Relaxed surfaces of NaCaPt6Cu2B2 (P6/mmm)

Miller indices refer to the conventional cell with roughly a = 5.4 Å, c = 7.3 Å. A slab's termination, or an adsorbate's site, needn't be the most stable one. Unless it was free, the lattice is the bulk crystal's, which may come from another functional.

A (0001) slab (4 B, 2 Ca, 4 Cu, 2 Na and 12 Pt atoms), relaxed in r2SCAN with the first 9 atoms held:
24
Lattice="5.4899 0 0 -2.745 4.7544 0 0 0 27.2062" pbc="T T F"
Na 0 0 12.565
Cu 2.745 1.585 12.565
Cu 0 3.17 12.565
Pt 2.745 0 14.641
Pt -1.372 2.377 14.641
Pt 1.372 2.377 14.641
Ca 0 0 16.13
B 2.745 1.585 16.13
B 0 3.17 16.13
Pt 2.745 0 7.53
Pt -1.372 2.377 7.53
Pt 1.372 2.377 7.53
Ca 0 0 8.888
B 2.745 1.585 8.969
B 0 3.17 8.969
Pt 2.745 0 10.52
Pt -1.372 2.377 10.52
Pt 1.372 2.377 10.52
Pt 2.745 0 17.617
Pt -1.372 2.377 17.617
Pt 1.372 2.377 17.617
Na 0 0 19.445
Cu 2.745 1.585 19.646
Cu 0 3.17 19.646

A (0001) slab (8 B, 4 Ca, 8 Cu, 4 Na and 24 Pt atoms), relaxed in r2SCAN:
48
Lattice="5.4899 0 0 0 9.5088 0 0 0 29.2829" pbc="T T F"
Cu 0 6.559 7.603
Cu 2.745 7.561 7.597
Na 0 0.111 7.835
Pt 2.745 0.015 9.534
Pt 1.364 2.354 9.58
Pt 4.125 2.354 9.58
Pt 0 4.737 9.573
Pt 1.355 7.168 9.644
Pt 4.135 7.168 9.644
Ca 2.745 4.73 10.946
B 2.745 1.585 11.023
B 0 3.141 11.033
B 0 6.259 11.083
B 2.745 7.988 11.079
Ca 0 0.052 11.167
Pt 1.376 7.123 12.526
Pt 4.114 7.123 12.526
Pt 2.745 0.021 12.588
Pt 1.382 2.397 12.595
Pt 4.108 2.397 12.595
Pt 0 4.737 12.598
Na 2.745 4.76 14.562
Cu 0 6.384 14.619
Cu 2.745 7.875 14.616
Na 0 0.006 14.721
Cu 2.745 1.629 14.664
Cu 0 3.121 14.667
Pt 0 4.776 16.695
Pt 1.363 7.151 16.688
Pt 4.127 7.151 16.688
Pt 2.745 9.492 16.685
Pt 1.369 2.369 16.757
Pt 4.121 2.369 16.757
Ca 2.745 4.806 18.116
B 2.745 1.504 18.2
B 0 3.233 18.204
B 2.745 7.896 18.25
B 0 6.34 18.26
Ca 0 9.484 18.337
Pt 1.39 2.413 19.639
Pt 4.1 2.413 19.639
Pt 0 4.769 19.749
Pt 1.381 7.109 19.703
Pt 4.109 7.109 19.703
Pt 2.745 9.491 19.71
Na 2.745 4.865 21.448
Cu 2.745 1.805 21.68
Cu 0 2.806 21.686

A (10-11) slab (12 B, 6 Ca, 12 Cu, 6 Na and 36 Pt atoms), relaxed in r2SCAN:
72
Lattice="8.9999 0 0 -3.3489 10.4567 0 0 0 26.8877" pbc="T T F"
Na 5.223 10.317 7.709
B 2.881 3.793 8.288
B 1.252 9.068 8.299
Pt 5.611 0.421 8.527
Pt 4.746 2.907 8.467
Pt 3.858 5.622 8.472
Pt 3.121 8.146 8.524
Pt 0.984 3.153 8.67
Pt -0.683 8.477 8.672
Cu 5.624 7.462 8.836
Cu 7.244 2.424 8.851
Ca 1.074 6.11 9.354
Ca 2.837 0.911 9.473
Cu 5.754 4.72 9.957
Cu 3.926 9.917 10.227
Pt 3.222 3.922 10.456
Pt 1.506 9.116 10.453
Pt -0.072 1.427 10.594
Pt -1.721 6.677 10.645
Pt -2.59 9.25 10.585
Pt -0.859 4.03 10.653
B 1.166 3.243 10.757
B -0.556 8.485 10.769
Na 3.955 6.984 11.416
Na 5.628 1.855 11.463
B 1.117 0.356 12.068
B -0.559 5.588 12.147
Pt 2.287 2.171 12.285
Pt 1.449 4.792 12.286
Pt 0.601 7.4 12.306
Pt -0.232 10.012 12.301
Pt 6.417 4.944 12.573
Pt 4.793 10.179 12.622
Cu 3.892 4.135 12.94
Cu 2.261 9.362 12.89
Ca -0.514 2.72 13.447
Ca -2.207 7.938 13.44
Cu 2.387 6.522 13.948
Cu 4.018 1.296 13.998
Pt 1.486 0.479 14.266
Pt -0.138 5.714 14.315
Pt 6.511 0.646 14.587
Pt 5.677 3.257 14.582
Pt 4.83 5.866 14.602
Pt 3.992 8.487 14.603
B 6.837 5.07 14.741
B 5.162 10.301 14.82
Na 0.65 8.803 15.425
Na 2.324 3.674 15.472
B 6.834 2.173 16.118
B 5.112 7.414 16.13
Pt -1.001 3.981 16.243
Pt -1.862 6.628 16.235
Pt -0.131 1.408 16.303
Pt -2.65 9.23 16.293
Pt 4.772 1.542 16.435
Pt 3.056 6.736 16.432
Cu 2.353 0.741 16.66
Cu 0.524 5.937 16.931
Ca 3.442 9.746 17.415
Ca 5.204 4.548 17.534
Cu -0.965 8.233 18.036
Cu 0.655 3.196 18.052
Pt 6.961 2.181 18.216
Pt 5.294 7.505 18.218
Pt 3.158 2.512 18.363
Pt 2.421 5.036 18.416
Pt 1.532 7.751 18.421
Pt 0.668 10.237 18.36
B 5.027 1.59 18.589
B 3.398 6.864 18.6
Na 1.055 0.341 19.179

A (10-10) slab (6 B, 3 Ca, 6 Cu, 3 Na and 18 Pt atoms), relaxed in r2SCAN with the first 12 atoms held:
36
Lattice="5.4899 0 0 0 7.1315 0 0 0 27.6985" pbc="T T F"
Na 2.745 0 12.264
Pt 0 2.077 12.264
Ca 2.745 3.566 12.264
Pt 0 5.055 12.264
Cu 0 0 13.849
B 0 3.566 13.849
Pt 1.372 2.077 14.642
Pt 4.117 2.077 14.642
Pt 1.372 5.055 14.642
Pt 4.117 5.055 14.642
Cu 2.745 0 15.434
B 2.745 3.566 15.434
Pt 2.745 2.152 7.496
Pt 2.745 4.98 7.496
Ca 0 3.566 7.58
Na 0 0 7.831
Cu 2.745 0 8.98
B 2.745 3.566 8.99
Pt 1.376 2.058 9.901
Pt 4.114 2.058 9.901
Pt 1.376 5.073 9.901
Pt 4.114 5.073 9.901
Cu 0 0 10.74
B 0 3.566 10.654
Na 0 0 16.826
Pt 2.745 2.059 17.011
Ca 0 3.566 17.025
Pt 2.745 5.072 17.011
B 2.745 3.566 18.609
Cu 2.745 0 18.763
Pt 1.358 2.126 19.389
Pt 4.131 2.126 19.389
Pt 1.358 5.006 19.389
Pt 4.131 5.006 19.389
Cu 0 0 19.568
B 0 3.566 19.958

A (10-12) slab (8 B, 4 Ca, 8 Cu, 4 Na and 24 Pt atoms), relaxed in r2SCAN:
48
Lattice="5.4899 0 0 0 11.886 0 0 0 25.9603" pbc="T T F"
Pt 2.745 1.499 7.625
B 2.745 3.507 7.934
Cu 0 9.142 7.954
Ca 0 2.159 8.581
Pt 1.32 4.87 8.618
Pt 4.17 4.87 8.618
Na 2.745 7.911 8.775
Pt 1.377 11.178 8.897
Pt 4.113 11.178 8.897
Cu 0 6.905 9.469
B 2.745 0.824 9.582
Pt 2.745 3.06 10.046
Pt 0 9.309 10.409
B 0 11.505 10.508
Cu 2.745 5.516 10.679
Pt 1.367 1.127 11.276
Pt 4.123 1.127 11.276
Na 0 4.282 11.525
Ca 2.745 10.228 11.525
Pt 1.364 7.392 11.793
Pt 4.126 7.392 11.793
B 0 8.951 12.539
Cu 2.745 2.96 12.592
Pt 0 11.11 12.672
Pt 2.745 5.53 13.289
Cu 0 1.794 13.368
B 2.745 7.689 13.422
Pt 1.381 9.248 14.167
Pt 4.109 9.248 14.167
Na 2.745 0.472 14.436
Ca 0 6.412 14.435
Pt 1.378 3.627 14.685
Pt 4.112 3.627 14.685
Cu 0 11.124 15.282
B 2.745 5.135 15.452
Pt 2.745 7.331 15.552
Pt 0 1.694 15.914
B 0 3.93 16.379
Cu 2.745 9.735 16.492
Pt 1.368 5.462 17.064
Pt 4.122 5.462 17.064
Na 0 8.729 17.185
Pt 1.425 11.77 17.342
Pt 4.065 11.77 17.342
Ca 2.745 2.595 17.379
B 0 1.247 18.026
Cu 2.745 7.498 18.006
Pt 0 3.255 18.335
